Relaxed surfaces of TiNbC2 (R-3m)

Miller indices refer to the conventional cell with roughly a = 3.1 Å, c = 15.2 Å. A slab's termination, or an adsorbate's site, needn't be the most stable one. Unless it was free, the lattice is the bulk crystal's, which may come from another functional.

A (10-14) slab with OH added as an adsorbate (C16HNb8OTi8), relaxed in RPBE with the first 16 atoms held:
34
Lattice="-6.2766 0 0 -3.1383 -6.2666 0 0 0 21.4628" pbc="T T F"
C -6.277 -3.117 6.113
C -3.138 -3.117 6.113
C -6.277 -0.012 6.131
C -3.138 -0.012 6.131
Nb -7.846 -4.71 6.271
Nb -4.707 -4.71 6.271
Ti -4.707 -1.557 6.268
Ti -1.569 -1.557 6.268
C -7.846 -4.725 8.346
C -4.707 -4.725 8.346
C -4.707 -1.532 8.331
C -1.569 -1.532 8.331
Nb -6.277 -3.112 8.408
Nb -3.138 -3.112 8.408
Ti -6.277 -0.012 8.413
Ti -3.138 -0.012 8.413
C -6.274 -6.234 10.61
C -3.137 -6.245 10.606
Ti -7.865 -4.708 10.563
Ti -4.683 -4.711 10.565
C -6.275 -3.154 10.618
C -3.138 -3.165 10.619
Nb -4.728 -1.554 10.567
Nb -1.549 -1.554 10.569
Nb -6.277 -6.25 12.689
Ti -6.279 -3.153 12.683
Ti -3.135 -3.135 12.681
C -7.832 -4.673 12.813
C -4.716 -4.677 12.829
C -4.699 -1.586 12.844
C -1.584 -1.598 12.83
Nb -9.411 -6.261 13.031
O -3.15 -6.228 14.993
H -3.583 -5.563 15.547

A (10-14) slab with OH added as an adsorbate (C16HNb8OTi8), relaxed in RPBE with the first 16 atoms held:
34
Lattice="-6.2766 0 0 -3.1383 -6.2666 0 0 0 21.4628" pbc="T T F"
C -6.277 -3.117 6.113
C -3.138 -3.117 6.113
C -6.277 -0.012 6.131
C -3.138 -0.012 6.131
Nb -7.846 -4.71 6.271
Nb -4.707 -4.71 6.271
Ti -4.707 -1.557 6.268
Ti -1.569 -1.557 6.268
C -7.846 -4.725 8.346
C -4.707 -4.725 8.346
C -4.707 -1.532 8.331
C -1.569 -1.532 8.331
Nb -6.277 -3.112 8.408
Nb -3.138 -3.112 8.408
Ti -6.277 -0.012 8.413
Ti -3.138 -0.012 8.413
C -6.275 -6.235 10.605
C -3.138 -6.231 10.606
Ti -7.858 -4.668 10.558
Ti -4.693 -4.664 10.56
C -6.276 -3.158 10.632
C -3.138 -3.15 10.625
Nb -4.692 -1.591 10.571
Nb -1.584 -1.59 10.568
Nb -6.278 -6.224 12.687
Nb -3.135 -6.246 12.685
Ti -6.28 -3.125 12.701
C -7.828 -4.688 12.825
C -4.721 -4.683 12.842
C -4.729 -1.54 12.838
C -1.555 -1.55 12.846
Ti -3.138 -3.119 13.077
O -3.144 -3.119 14.948
H -3.739 -3.648 15.497
